Relaxed point defects in B2V (I41/amd)

Each is one defect in a periodic cell, named by the atoms that it adds and removes. Nearby atoms may have rearranged, and its site needn't be the most stable one. Unless it was free, the lattice is the bulk crystal's, which may come from another functional.

Cu in place of one V atom (B68CuV33), relaxed in r2SCAN:
102
Lattice="-7.4908 4.4945 -5.1775 -4.4945 -7.4908 -5.1775 -4.4945 -7.4908 5.1775" pbc="T T T"
V -11.986 -3.756 -9.058
B -10.485 -5.248 -8.199
B -10.481 -2.264 -8.201
B -11.983 -5.244 -7.329
B -8.986 -5.248 -7.337
B -8.992 -2.248 -7.335
V -13.477 -6.735 -6.478
V -10.487 -6.742 -6.472
V -10.481 -3.752 -6.466
V -7.504 -3.738 -6.487
V -10.485 -0.747 -6.479
B -14.976 -8.239 -5.608
B -11.984 -8.238 -5.615
B -11.981 -5.241 -5.607
B -8.99 -5.246 -5.615
B -5.998 -5.244 -5.608
B -8.989 -2.248 -5.613
B -8.989 0.755 -5.612
B -9.001 -0.745 -4.75
B -14.965 -9.744 -4.745
B -11.986 -9.738 -4.747
B -11.981 -6.739 -4.744
B -8.994 -6.744 -4.744
B -6.009 -6.748 -4.743
B -11.98 -3.743 -4.741
B -8.988 -3.745 -4.747
B -6.009 -3.739 -4.745
B -6 -0.748 -4.746
V -13.48 -11.242 -3.888
V -13.473 -8.241 -3.886
V -10.5 -8.24 -3.877
V -7.497 -8.244 -3.879
V -10.474 -5.244 -3.877
V -7.501 -5.243 -3.886
Cu -4.494 -5.244 -3.883
V -10.483 -2.248 -3.882
V -7.495 -2.242 -3.888
V -4.494 -2.237 -3.88
V -7.491 0.762 -3.89
B -11.988 -9.742 -3.024
B -8.993 -9.75 -3.016
B -5.993 -9.738 -3.02
B -5.999 -6.758 -3.021
B -11.984 -6.734 -3.021
B -8.99 -6.749 -3.021
B -11.982 -3.734 -3.016
B -8.986 -3.741 -3.024
B -5.999 -3.729 -3.023
B -2.99 -3.729 -3.021
B -8.992 -0.744 -3.025
B -5.995 -0.744 -3.022
B -10.493 -9.738 -2.155
B -7.49 -9.738 -2.153
B -13.485 -6.74 -2.156
B -10.487 -6.742 -2.153
B -7.49 -6.744 -2.156
B -4.494 -6.747 -2.159
B -10.481 -3.745 -2.155
B -7.488 -3.745 -2.157
B -4.495 -3.74 -2.159
B -10.488 -0.747 -2.151
B -7.494 -0.745 -2.159
B -4.497 -0.748 -2.151
V -8.991 -11.234 -1.288
V -6 -8.253 -1.28
V -11.988 -8.243 -1.29
V -8.986 -8.243 -1.299
V -11.989 -5.241 -1.299
V -8.986 -5.24 -1.29
V -5.995 -5.246 -1.301
V -8.976 -2.254 -1.309
V -5.999 -2.241 -1.288
V -2.989 -2.234 -1.28
V -3.003 0.743 -1.301
B -10.489 -9.739 -0.433
B -7.49 -9.741 -0.431
B -10.487 -6.742 -0.435
B -7.491 -6.748 -0.434
B -4.492 -6.741 -0.438
B -10.485 -3.744 -0.433
B -7.491 -3.745 -0.435
B -4.497 -3.746 -0.438
B -4.499 -0.752 -0.43
B -1.499 -0.746 -0.431
B -7.474 -11.23 0.434
B -7.487 -8.243 0.435
B -10.48 -5.245 0.432
B -7.479 -5.247 0.427
B -4.494 -5.244 0.431
B -4.5 -2.25 0.436
B -1.502 -2.244 0.435
V -5.987 -9.734 1.299
V -8.989 -6.755 1.288
V -5.993 -6.746 1.293
V -5.997 -3.745 1.296
V -2.996 -3.741 1.293
B -7.49 -8.24 2.158
B -7.488 -5.249 2.152
B -4.494 -5.244 2.158
B -5.993 -8.24 3.024
B -5.992 -5.246 3.026
V -4.492 -6.744 3.89

Cu in place of one B atom (B67CuV34), relaxed in r2SCAN:
102
Lattice="-7.4908 4.4945 -5.1775 -4.4945 -7.4908 -5.1775 -4.4945 -7.4908 5.1775" pbc="T T T"
V -11.983 -3.797 -9.164
B -10.353 -2.243 -8.267
B -10.483 -5.231 -8.201
B -11.982 -5.208 -7.335
B -8.983 -5.244 -7.332
B -8.957 -2.243 -7.322
V -13.48 -6.736 -6.47
V -10.481 -6.735 -6.47
V -7.481 -3.746 -6.473
V -10.407 -3.794 -6.422
V -10.407 -0.695 -6.421
B -14.966 -8.233 -5.623
B -11.976 -8.234 -5.614
B -11.981 -5.236 -5.614
B -8.977 -5.249 -5.606
B -6.001 -5.238 -5.622
B -8.972 -2.244 -5.601
B -8.972 0.756 -5.605
B -14.956 -9.736 -4.77
B -6.013 -6.741 -4.77
B -11.977 -9.731 -4.744
B -11.975 -6.736 -4.748
B -8.992 -6.746 -4.744
B -11.983 -3.757 -4.726
B -8.979 -3.744 -4.735
B -5.998 -3.741 -4.748
B -8.972 -0.743 -4.731
B -5.99 -0.748 -4.74
V -4.492 -5.189 -3.987
V -13.464 -11.236 -3.89
V -13.461 -8.232 -3.891
V -10.485 -8.239 -3.883
V -7.508 -8.245 -3.891
V -10.486 -5.243 -3.877
V -7.505 -5.241 -3.89
V -4.495 -2.252 -3.884
V -10.477 -2.244 -3.858
V -7.483 -2.246 -3.877
V -7.485 0.757 -3.884
B -6.122 -6.743 -3.089
B -11.964 -9.734 -3.022
B -8.988 -9.739 -3.026
B -5.991 -9.726 -3.021
B -11.981 -6.738 -3.026
B -9.005 -6.743 -3.022
B -11.985 -3.757 -3.009
B -5.992 -3.755 -3.024
B -2.993 -3.755 -3.022
B -8.985 -3.744 -3.019
B -8.977 -0.74 -3.017
B -5.99 -0.748 -3.021
B -10.477 -9.736 -2.152
B -7.494 -9.738 -2.155
B -13.475 -6.74 -2.155
B -10.492 -6.742 -2.152
Cu -4.492 -6.74 -2.162
B -4.493 -3.779 -2.158
B -10.481 -3.747 -2.156
B -7.492 -3.742 -2.154
B -4.497 -0.753 -2.153
B -10.476 -0.739 -2.156
B -7.483 -0.742 -2.153
B -7.518 -6.743 -2.145
V -8.984 -11.232 -1.301
V -11.975 -8.234 -1.295
V -8.995 -8.243 -1.294
V -11.986 -5.245 -1.301
V -8.994 -5.241 -1.296
V -5.994 -2.251 -1.293
V -2.996 -2.25 -1.292
V -8.978 -2.244 -1.302
V -3.003 0.748 -1.302
V -6.068 -8.291 -1.243
V -6.068 -5.192 -1.245
B -10.487 -9.735 -0.433
B -7.502 -9.742 -0.428
B -10.483 -6.742 -0.433
B -7.503 -6.743 -0.423
B -4.494 -3.751 -0.436
B -10.474 -3.748 -0.445
B -7.498 -3.738 -0.428
B -4.499 -0.752 -0.437
B -1.51 -0.753 -0.445
B -4.492 -6.74 -0.292
B -7.482 -11.235 0.432
B -7.503 -8.243 0.446
B -10.477 -5.245 0.43
B -7.496 -5.242 0.443
B -4.5 -2.251 0.43
B -1.502 -2.246 0.432
B -4.492 -5.23 0.452
V -5.99 -9.739 1.3
V -8.992 -6.74 1.3
V -5.998 -6.742 1.32
V -5.989 -3.744 1.3
V -2.994 -3.742 1.3
B -7.498 -8.246 2.16
B -7.49 -5.242 2.159
B -4.49 -5.229 2.169
B -5.999 -8.248 3.021
B -5.994 -5.239 3.021
V -4.492 -6.74 3.882
